Relaxed crystal structures

CaMgNb2O6 (P42/nmc), relaxed in r2SCAN:
{"group": "P4_2/nmc", "origin": 2, "cell": {"a": 7.74, "c": 7.74}, "sites": [["Ca", "4d", 0.25, 0.25, 0.2199], ["Mg", "2a", 0.75, 0.25, 0.75], ["Mg", "2b", 0.75, 0.25, 0.25], ["Nb", "8e", 0, 0, 0], ["O", "8g", 0.25, 0.0617, 0.9612], ["O", "8g", 0.25, 0.5498, 0.5802], ["O", "8f", 0.4379, 0.5621, 0.25]]}

CaYTiNbO6 (Cc), relaxed in r2SCAN:
{"group": "Cc", "cell": {"a": 10.775, "b": 11.4, "c": 9.408, "beta": 124.91}, "sites": [["Ca", "4a", 0.131, 0.9033, 0.25], ["Ca", "4a", 0.6484, 0.9053, 0.2551], ["Y", "4a", 0.8712, 0.1533, 0.2533], ["Y", "4a", 0.3674, 0.1644, 0.2498], ["Ti", "4a", 0.755, 0.8763, 0.0012], ["Ti", "4a", 0.0077, 0.1237, 0.0028], ["Nb", "4a", 0.2581, 0.8768, 0.0021], ["Nb", "4a", 0.5067, 0.1244, 0.003], ["O", "4a", 0.0699, 0.105, 0.2498], ["O", "4a", 0.5693, 0.105, 0.2537], ["O", "4a", 0.9247, 0.8576, 0.2507], ["O", "4a", 0.4392, 0.8502, 0.2534], ["O", "4a", 0.6912, 0.0258, 0.0584], ["O", "4a", 0.1892, 0.0292, 0.0556], ["O", "4a", 0.8842, 0.9712, 0.9485], ["O", "4a", 0.3845, 0.9739, 0.943], ["O", "4a", 0.8328, 0.2275, 0.9504], ["O", "4a", 0.3292, 0.2312, 0.9494], ["O", "4a", 0.6346, 0.2718, 0.0572], ["O", "4a", 0.1317, 0.2708, 0.0514]]}

CaLaTiNbO6 (Cc), relaxed in r2SCAN:
{"group": "Cc", "cell": {"a": 11.061, "b": 11.25, "c": 9.668, "beta": 124.93}, "sites": [["Ca", "4a", 0.1149, 0.8997, 0.2471], ["Ca", "4a", 0.63, 0.9015, 0.25], ["La", "4a", 0.8691, 0.1382, 0.2504], ["La", "4a", 0.3622, 0.1522, 0.2457], ["Ti", "4a", 0.7412, 0.8751, -0.0019], ["Ti", "4a", -0.0074, 0.1242, -0.0031], ["Nb", "4a", 0.2452, 0.874, -0.0004], ["Nb", "4a", 0.4924, 0.1267, -0.002], ["O", "4a", 0.0839, 0.1132, 0.2442], ["O", "4a", 0.5821, 0.1117, 0.2519], ["O", "4a", 0.9056, 0.87, 0.248], ["O", "4a", 0.4147, 0.8634, 0.2491], ["O", "4a", 0.6608, 0.0195, 0.0386], ["O", "4a", 0.1555, 0.021, 0.0317], ["O", "4a", 0.8714, 0.9788, 0.9634], ["O", "4a", 0.3706, 0.9817, 0.9581], ["O", "4a", 0.825, 0.2248, 0.9561], ["O", "4a", 0.3207, 0.2299, 0.958], ["O", "4a", 0.6155, 0.2728, 0.0435], ["O", "4a", 0.113, 0.2727, 0.0367]]}

CaGdTiNbO6 (Cc), relaxed in r2SCAN:
{"group": "Cc", "cell": {"a": 10.846, "b": 11.385, "c": 9.457, "beta": 124.95}, "sites": [["Ca", "4a", 0.13, 0.9033, 0.25], ["Ca", "4a", 0.6478, 0.9055, 0.2553], ["Gd", "4a", 0.8724, 0.1509, 0.2529], ["Gd", "4a", 0.3683, 0.1627, 0.2497], ["Ti", "4a", 0.7544, 0.8757, 0.002], ["Ti", "4a", 0.0067, 0.1238, 0.0023], ["Nb", "4a", 0.2579, 0.8762, 0.0026], ["Nb", "4a", 0.5055, 0.1252, 0.0022], ["O", "4a", 0.0748, 0.1067, 0.2495], ["O", "4a", 0.5744, 0.1069, 0.2538], ["O", "4a", 0.9226, 0.8617, 0.2513], ["O", "4a", 0.4381, 0.8535, 0.2534], ["O", "4a", 0.6858, 0.0239, 0.0556], ["O", "4a", 0.1838, 0.027, 0.0524], ["O", "4a", 0.8824, 0.9729, 0.952], ["O", "4a", 0.3817, 0.9763, 0.9451], ["O", "4a", 0.8328, 0.2263, 0.9528], ["O", "4a", 0.3292, 0.2303, 0.9523], ["O", "4a", 0.6326, 0.2729, 0.0555], ["O", "4a", 0.1292, 0.2715, 0.049]]}

K4CaRhNb4O15 (P4/m), relaxed in SCAN:
{"group": "P4/m", "cell": {"a": 8.872, "c": 3.959}, "sites": [["K", "4k", 0.0979, 0.2967, 0.5], ["Ca", "1d", 0.5, 0.5, 0.5], ["Nb", "4j", 0.393, 0.1979, 0], ["Rh", "1a", 0, 0, 0], ["O", "1b", 0, 0, 0.5], ["O", "4k", 0.4062, 0.2113, 0.5], ["O", "4j", 0.2019, 0.1026, 0], ["O", "4j", 0.3093, 0.4046, 0], ["O", "2e", 0, 0.5, 0]]}

Sr3LaZrNb3O12 (C2/c), relaxed in r2SCAN:
{"group": "C2/c", "cell": {"a": 11.479, "b": 11.596, "c": 8.048, "beta": 90.62}, "sites": [["Sr", "4e", 0, 0.747, 0.25], ["Sr", "8f", 0.2492, 0.4956, 0.75], ["La", "4e", 0, 0.2463, 0.25], ["Zr", "4c", 0.25, 0.25, 0], ["Nb", "4a", 0, 0, 0], ["Nb", "4b", 0, 0.5, 0], ["Nb", "4d", 0.25, 0.25, 0.5], ["O", "4e", 0, 0.4658, 0.25], ["O", "4e", 0, 0.9663, 0.25], ["O", "8f", 0.1172, 0.1333, 0.0479], ["O", "8f", 0.1214, 0.3694, 0.529], ["O", "8f", 0.1281, 0.1257, 0.4578], ["O", "8f", 0.128, 0.3804, 0.9644], ["O", "8f", 0.2476, 0.2136, 0.7466]]}

Ca3YTiNb3O12 (Pc), relaxed in r2SCAN:
{"group": "Pn", "cell": {"a": 7.866, "b": 7.832, "c": 7.823, "beta": 92.13}, "sites": [["Ca", "2a", 0.019, 0.0014, 0.969], ["Y", "2a", 0.5398, 0.0051, 0.9757], ["Ca", "2a", 0.9775, 0.5032, 0.0356], ["Ca", "2a", 0.4632, 0.5041, 0.0247], ["Ti", "2a", 0.2475, 0.7499, 0.2499], ["Nb", "2a", 0.2482, 0.749, 0.754], ["Nb", "2a", 0.7472, 0.7466, 0.7505], ["Nb", "2a", 0.7478, 0.749, 0.2537], ["O", "2a", 0.2868, 0.0012, 0.8287], ["O", "2a", 0.1803, -0.0008, 0.2233], ["O", "2a", 0.7173, 0.5008, 0.1895], ["O", "2a", 0.8101, 0.4968, 0.7836], ["O", "2a", 0.4946, 0.8057, 0.1951], ["O", "2a", 0.9933, 0.8034, 0.6958], ["O", "2a", 0.1971, 0.7029, 1.0012], ["O", "2a", 0.6949, 0.7015, 0.4988], ["O", "2a", 0.5015, 0.7065, 0.8029], ["O", "2a", 0.0016, 0.7083, 0.3052], ["O", "2a", 0.7934, 0.803, 0.0047], ["O", "2a", 0.2902, 0.8063, 0.5034]]}

Ca3LaZrNb3O12 (Pc), relaxed in r2SCAN:
{"group": "Pn", "cell": {"a": 8.036, "b": 7.995, "c": 7.952, "beta": 92.08}, "sites": [["Ca", "2a", 0.019, -0.0034, 0.969], ["La", "2a", 0.5286, 0.002, 0.9835], ["Ca", "2a", 0.9813, 0.4981, 0.0376], ["Ca", "2a", 0.4686, 0.5014, 0.0267], ["Zr", "2a", 0.251, 0.7439, 0.2541], ["Nb", "2a", 0.2507, 0.7456, 0.7541], ["Nb", "2a", 0.7488, 0.7477, 0.7548], ["Nb", "2a", 0.7511, 0.7456, 0.2561], ["O", "2a", 0.2704, -0.0042, 0.8148], ["O", "2a", 0.1876, -0.0021, 0.2148], ["O", "2a", 0.723, 0.4951, 0.1824], ["O", "2a", 0.8219, 0.5011, 0.7892], ["O", "2a", 0.4989, 0.797, 0.2023], ["O", "2a", 0.9955, 0.7929, 0.7115], ["O", "2a", 0.2018, 0.6928, 0.9994], ["O", "2a", 0.7053, 0.7025, 0.4968], ["O", "2a", 0.5039, 0.7062, 0.8009], ["O", "2a", 0.004, 0.697, 0.3098], ["O", "2a", 0.7979, 0.7989, 0.0139], ["O", "2a", 0.3019, 0.8067, 0.5078]]}
